Relaxed crystal structures

SnVO3F (C2/m), relaxed in r2SCAN+rVV10:
{"group": "C2/m", "cell": {"a": 20.609, "b": 3.292, "c": 3.834, "beta": 99.96}, "sites": [["Sn", "4i", 0.1809, 0, 0.8518], ["V", "4i", 0.426, 0, 0.7458], ["O", "4i", 0.1304, 0, 0.3173], ["O", "4i", 0.2659, 0, 0.2551], ["O", "4i", 0.3879, 0, 0.1916], ["F", "2a", 0, 0, 0], ["F", "2d", 0, 0.5, 0.5]]}

SnVO3F (Pmn21), relaxed in r2SCAN+rVV10:
{"group": "Pmn2_1", "cell": {"a": 3.153, "b": 9.301, "c": 4.69}, "sites": [["V", "2a", 0, 0.137, 0.505], ["Sn", "2a", 0, 0.6295, 0.497], ["F", "2a", 0, 0.9737, 0.7975], ["O", "2a", 0, 0.2678, 0.1939], ["O", "2a", 0, 0.474, 0.8072], ["O", "2a", 0, 0.7847, 0.186]]}

SnVO3F (P21/c), relaxed in r2SCAN+rVV10:
{"group": "P2_1/c", "cell": {"a": 10.469, "b": 4.687, "c": 5.665, "beta": 97.64}, "sites": [["V", "4e", 0.1329, 0.0233, 0.8914], ["Sn", "4e", 0.3712, -0.0034, 0.6249], ["F", "4e", 0.9522, 0.3028, 0.3427], ["O", "4e", 0.1937, 0.3004, 0.1102], ["O", "4e", 0.4493, 0.3081, 0.8519], ["O", "4e", 0.7097, 0.3108, 0.602]]}

SnVO3F (Pnma), relaxed in r2SCAN+rVV10:
{"group": "Pnma", "cell": {"a": 8.774, "b": 5.507, "c": 7.294}, "sites": [["Sn", "4c", 0.2009, 0.25, 0.0023], ["V", "4c", 0.0519, 0.25, 0.4883], ["O", "4c", 0.1735, 0.25, 0.3224], ["O", "8d", 0.1103, 0.5207, 0.6055], ["F", "4c", 0.3722, 0.25, 0.7947]]}

SnVO3F (Pca21), relaxed in r2SCAN+rVV10:
{"group": "Pca2_1", "cell": {"a": 5.64, "b": 9.216, "c": 5.218}, "sites": [["V", "4a", 0.8984, 0.862, 0.25], ["Sn", "4a", 0.9141, 0.371, 0.2622], ["F", "4a", 0.1258, 0.0084, 0.4159], ["O", "4a", 0.1446, 0.5087, 0.4361], ["O", "4a", 0.1354, 0.7472, 0.0945], ["O", "4a", 0.1426, 0.2316, 0.09]]}

SnVO3F (P21/c), relaxed in r2SCAN+rVV10:
{"group": "P2_1/c", "cell": {"a": 31.448, "b": 4.681, "c": 5.646, "beta": 97.53}, "sites": [["V", "4e", 0.0446, 0.0265, 0.886], ["V", "4e", 0.1165, 0.9732, 0.6184], ["V", "4e", 0.2055, 0.0218, 0.3915], ["Sn", "4e", 0.285, 0.9974, 0.1241], ["Sn", "4e", 0.371, 0.0004, 0.8742], ["Sn", "4e", 0.457, -0.0002, 0.6248], ["F", "4e", 0.9835, 0.3047, 0.3459], ["O", "4e", 0.0643, 0.3056, 0.1084], ["F", "4e", 0.1449, 0.3072, 0.8495], ["O", "4e", 0.2258, 0.2999, 0.6102], ["O", "4e", 0.3112, 0.3079, 0.3513], ["O", "4e", 0.3975, 0.3057, 0.103], ["O", "4e", 0.4836, 0.3053, 0.8538], ["O", "4e", 0.5696, 0.3056, 0.6042], ["O", "4e", 0.6555, 0.3057, 0.3543], ["O", "4e", 0.742, 0.3106, 0.1024], ["F", "4e", 0.8228, 0.3011, 0.8424], ["O", "4e", 0.9032, 0.3061, 0.6038]]}

SnVO3F (P21), relaxed in r2SCAN+rVV10:
{"group": "P2_1", "cell": {"a": 5.638, "b": 4.66, "c": 5.626, "beta": 111.66}, "sites": [["V", "2a", 0.0065, 0.985, 0.7312], ["Sn", "2a", 0.5134, 0.0074, 0.2536], ["F", "2a", 0.8534, 0.2905, 0.9049], ["O", "2a", 0.1381, 0.6934, 0.5928], ["O", "2a", 0.3425, 0.312, 0.3951], ["O", "2a", 0.6573, 0.6795, 0.1022]]}

SnVO3F (P21), relaxed in r2SCAN+rVV10:
{"group": "P2_1", "cell": {"a": 4.668, "b": 4.682, "c": 37.634, "beta": 90.03}, "sites": [["V", "2a", 0.2835, 0.4904, 0.7774], ["V", "2a", 0.29, 0.4946, 0.8589], ["V", "2a", 0.2895, 0.495, 0.9396], ["V", "2a", 0.2899, 0.495, 0.0201], ["V", "2a", 0.2899, 0.4948, 0.1004], ["V", "2a", 0.29, 0.4921, 0.1806], ["Sn", "2a", 0.2552, 0.5239, 0.2649], ["Sn", "2a", 0.2485, 0.5156, 0.35], ["Sn", "2a", 0.2498, 0.5165, 0.4357], ["Sn", "2a", 0.2501, 0.5164, 0.5216], ["Sn", "2a", 0.2509, 0.5161, 0.6077], ["Sn", "2a", 0.2494, 0.5177, 0.6941], ["F", "2a", 0.9559, 0.8037, 0.7786], ["F", "2a", 0.9488, 0.793, 0.8592], ["F", "2a", 0.9504, 0.7951, 0.9397], ["F", "2a", 0.9508, 0.7954, 0.0202], ["F", "2a", 0.9504, 0.7946, 0.1007], ["F", "2a", 0.9475, 0.7915, 0.1813], ["O", "2a", 0.5564, 0.1971, 0.7791], ["O", "2a", 0.5483, 0.1902, 0.8593], ["O", "2a", 0.5475, 0.1899, 0.9397], ["O", "2a", 0.5477, 0.1898, 0.0201], ["O", "2a", 0.5484, 0.19, 0.1007], ["O", "2a", 0.5508, 0.1911, 0.1813], ["O", "2a", 0.9384, 0.8188, 0.2626], ["O", "2a", 0.9457, 0.8253, 0.3493], ["O", "2a", 0.9445, 0.8234, 0.4354], ["O", "2a", 0.945, 0.8234, 0.5214], ["O", "2a", 0.946, 0.8234, 0.6073], ["O", "2a", 0.9465, 0.8258, 0.6936], ["O", "2a", 0.5444, 0.2012, 0.2629], ["O", "2a", 0.555, 0.2096, 0.3493], ["O", "2a", 0.5547, 0.2092, 0.4354], ["O", "2a", 0.5553, 0.2095, 0.5214], ["O", "2a", 0.5555, 0.209, 0.6073], ["O", "2a", 0.5533, 0.2098, 0.6926]]}

SnVO3F (C2/c), relaxed in r2SCAN+rVV10:
{"group": "C2/c", "cell": {"a": 21.962, "b": 4.716, "c": 5.554, "beta": 96.45}, "sites": [["Sn", "4c", 0.25, 0.25, 0], ["Sn", "4e", 0, 0.2741, 0.25], ["V", "8f", 0.3665, 0.2197, 0.3744], ["O", "8f", 0.2873, 0.5774, 0.8214], ["O", "8f", 0.3341, 0.9537, 0.5681], ["F", "8f", 0.3912, 0.5519, 0.1625], ["O", "8f", 0.4425, 0.9017, 0.8834]]}

SnVO3F (Pmn21), relaxed in r2SCAN+rVV10:
{"group": "Pmn2_1", "cell": {"a": 3.139, "b": 18.659, "c": 4.682}, "sites": [["Sn", "2a", 0, 0.065, 0], ["Sn", "2a", 0, 0.8051, 0.0019], ["V", "2a", 0, 0.3304, 0.953], ["V", "2a", 0, 0.5691, 0.9566], ["O", "2a", 0, 0.148, 0.2888], ["O", "2a", 0, 0.2462, 0.6838], ["O", "2a", 0, 0.391, 0.2704], ["O", "2a", 0, 0.6301, 0.2707], ["O", "2a", 0, 0.8869, 0.2934], ["O", "2a", 0, 0.983, 0.7059], ["F", "2a", 0, 0.4888, 0.6525], ["F", "2a", 0, 0.7284, 0.665]]}
